Relaxed surfaces of Rh3Pb3Bi4 (I4/mcm)

Miller indices refer to the conventional cell with roughly a = 6.7 Å, c = 41.0 Å. A slab's termination, or an adsorbate's site, needn't be the most stable one. Unless it was free, the lattice is the bulk crystal's, which may come from another functional.

A (001) slab with H added as an adsorbate (16 Bi, 1 H, 12 Pb and 12 Rh atoms), relaxed in r2SCAN with the first 22 atoms held:
41
Lattice="6.7202 0 0 0 6.7202 0 0 0 32.4347" pbc="T T F"
Bi 4.521 1.161 5.983
Bi 1.161 2.199 5.983
Bi 5.559 4.521 5.983
Bi 2.199 5.559 5.983
Rh 0 0 7.487
Rh 3.36 3.36 7.487
Pb 2.255 1.105 8.909
Pb 5.615 2.255 8.909
Pb 1.105 4.466 8.909
Pb 4.466 5.615 8.909
Rh 0 0 10.491
Rh 3.36 3.36 10.491
Bi 4.48 1.12 11.958
Bi 1.12 2.241 11.958
Bi 5.601 4.48 11.958
Bi 2.241 5.601 11.958
Rh 0 0 13.476
Rh 3.36 3.36 13.476
Pb 2.254 1.106 14.967
Pb 5.615 2.254 14.967
Pb 1.106 4.466 14.967
Pb 4.466 5.615 14.967
Rh 3.36 3.36 16.424
Rh 0 0 16.477
Bi 4.478 1.122 17.977
Bi 1.122 2.242 17.977
Bi 5.598 4.478 17.977
Bi 2.242 5.598 17.977
Rh 3.36 3.36 19.398
Rh 0 0 19.57
Pb 2.244 1.103 21.005
Pb 5.617 2.244 21.005
Pb 1.103 4.477 21.005
Pb 4.477 5.617 21.005
Rh 3.36 3.36 22.355
Rh 0 0 22.716
Bi 4.431 1.239 23.959
Bi 1.239 2.289 23.959
Bi 5.481 4.431 23.959
Bi 2.289 5.481 23.959
H 0 0 24.273

A (001) slab with H added as an adsorbate (16 Bi, 1 H, 12 Pb and 12 Rh atoms), relaxed in r2SCAN with the first 22 atoms held:
41
Lattice="6.7202 0 0 0 6.7202 0 0 0 32.4347" pbc="T T F"
Bi 4.521 1.161 5.983
Bi 1.161 2.199 5.983
Bi 5.559 4.521 5.983
Bi 2.199 5.559 5.983
Rh 0 0 7.487
Rh 3.36 3.36 7.487
Pb 2.255 1.105 8.909
Pb 5.615 2.255 8.909
Pb 1.105 4.466 8.909
Pb 4.466 5.615 8.909
Rh 0 0 10.491
Rh 3.36 3.36 10.491
Bi 4.48 1.12 11.958
Bi 1.12 2.241 11.958
Bi 5.601 4.48 11.958
Bi 2.241 5.601 11.958
Rh 0 0 13.476
Rh 3.36 3.36 13.476
Pb 2.254 1.106 14.967
Pb 5.615 2.254 14.967
Pb 1.106 4.466 14.967
Pb 4.466 5.615 14.967
Rh 3.351 3.366 16.444
Rh 0.006 6.711 16.444
Bi 4.492 1.132 17.976
Bi 1.13 2.252 17.978
Bi 5.612 4.49 17.978
Bi 2.256 5.616 17.977
Rh 0 0.011 19.444
Rh 3.371 3.36 19.444
Pb 2.3 1.169 20.989
Pb 5.659 2.299 20.993
Pb 1.147 4.507 20.995
Pb 4.529 5.66 20.989
Rh 0.065 0.067 22.474
Rh 3.427 3.425 22.474
Bi 2.349 5.709 23.879
Bi 4.738 1.377 24.012
Bi 1.252 2.256 23.964
Bi 5.616 4.613 23.964
H 1.699 5.059 25.472

A (001) slab with CO added as an adsorbate (16 Bi, 1 C, 1 O, 12 Pb and 12 Rh atoms), relaxed in r2SCAN with the first 22 atoms held:
42
Lattice="6.7202 0 0 0 6.7202 0 0 0 32.4347" pbc="T T F"
Bi 4.521 1.161 5.983
Bi 1.161 2.199 5.983
Bi 5.559 4.521 5.983
Bi 2.199 5.559 5.983
Rh 0 0 7.487
Rh 3.36 3.36 7.487
Pb 2.255 1.105 8.909
Pb 5.615 2.255 8.909
Pb 1.105 4.466 8.909
Pb 4.466 5.615 8.909
Rh 0 0 10.491
Rh 3.36 3.36 10.491
Bi 4.48 1.12 11.958
Bi 1.12 2.241 11.958
Bi 5.601 4.48 11.958
Bi 2.241 5.601 11.958
Rh 0 0 13.476
Rh 3.36 3.36 13.476
Pb 2.254 1.106 14.967
Pb 5.615 2.254 14.967
Pb 1.106 4.466 14.967
Pb 4.466 5.615 14.967
Rh 3.361 3.366 16.407
Rh 0.006 0.008 16.483
Bi 4.471 1.129 17.991
Bi 1.124 2.255 17.991
Bi 5.598 4.476 17.993
Bi 2.251 5.603 17.992
Rh 3.356 3.366 19.343
Rh 6.713 0.005 19.477
Pb 2.193 1.133 21.044
Pb 5.599 2.198 21.037
Pb 1.133 4.539 21.047
Pb 4.533 5.604 21.036
Rh 3.369 3.371 22.249
Rh 0.016 0.015 23.97
Bi 4.307 1.324 24.09
Bi 1.33 2.441 24.098
Bi 5.422 4.304 24.078
Bi 2.443 5.409 24.1
C 0.031 0.003 25.783
O 0.044 0.009 26.935

A (001) slab with CO added as an adsorbate (16 Bi, 1 C, 1 O, 12 Pb and 12 Rh atoms), relaxed in r2SCAN with the first 22 atoms held:
42
Lattice="6.7202 0 0 0 6.7202 0 0 0 32.4347" pbc="T T F"
Bi 4.521 1.161 5.983
Bi 1.161 2.199 5.983
Bi 5.559 4.521 5.983
Bi 2.199 5.559 5.983
Rh 0 0 7.487
Rh 3.36 3.36 7.487
Pb 2.255 1.105 8.909
Pb 5.615 2.255 8.909
Pb 1.105 4.466 8.909
Pb 4.466 5.615 8.909
Rh 0 0 10.491
Rh 3.36 3.36 10.491
Bi 4.48 1.12 11.958
Bi 1.12 2.241 11.958
Bi 5.601 4.48 11.958
Bi 2.241 5.601 11.958
Rh 0 0 13.476
Rh 3.36 3.36 13.476
Pb 2.254 1.106 14.967
Pb 5.615 2.254 14.967
Pb 1.106 4.466 14.967
Pb 4.466 5.615 14.967
Rh 0 0 16.446
Rh 3.36 3.36 16.446
Bi 4.481 1.119 17.976
Bi 1.121 2.239 17.976
Bi 5.601 4.479 17.975
Bi 2.241 5.599 17.976
Rh 3.361 3.359 19.431
Rh 0.001 6.719 19.431
Pb 2.258 1.102 21.016
Pb 5.618 2.252 21.016
Pb 1.108 4.463 21.016
Pb 4.468 5.613 21.016
Rh 3.364 3.357 22.443
Rh 0.003 6.716 22.443
Bi 4.537 1.169 23.948
Bi 1.176 2.184 23.948
Bi 5.551 4.529 23.95
Bi 2.191 5.544 23.948
C 3.339 0.021 27.566
O 2.597 0.763 27.977

A (001) slab (16 Bi, 12 Pb and 12 Rh atoms), relaxed in r2SCAN with the first 22 atoms held:
40
Lattice="6.7202 0 0 0 6.7202 0 0 0 32.4347" pbc="T T F"
Bi 4.521 1.161 5.983
Bi 1.161 2.199 5.983
Bi 5.559 4.521 5.983
Bi 2.199 5.559 5.983
Rh 0 0 7.487
Rh 3.36 3.36 7.487
Pb 2.255 1.105 8.909
Pb 5.615 2.255 8.909
Pb 1.105 4.466 8.909
Pb 4.466 5.615 8.909
Rh 0 0 10.491
Rh 3.36 3.36 10.491
Bi 4.48 1.12 11.958
Bi 1.12 2.241 11.958
Bi 5.601 4.48 11.958
Bi 2.241 5.601 11.958
Rh 0 0 13.476
Rh 3.36 3.36 13.476
Pb 2.254 1.106 14.967
Pb 5.615 2.254 14.967
Pb 1.106 4.466 14.967
Pb 4.466 5.615 14.967
Rh 3.361 3.36 16.443
Rh 0 0 16.452
Bi 4.481 1.12 17.978
Bi 1.121 2.241 17.978
Bi 5.602 4.481 17.979
Bi 2.241 5.602 17.979
Rh 0.001 0.002 19.436
Rh 3.36 3.361 19.428
Pb 2.257 1.108 21.021
Pb 5.619 2.256 21.02
Pb 1.107 4.47 21.021
Pb 4.471 5.619 21.021
Rh 3.365 3.365 22.439
Rh 0.005 0.004 22.452
Bi 4.535 1.177 23.952
Bi 1.179 2.196 23.953
Bi 5.549 4.534 23.953
Bi 2.193 5.551 23.953
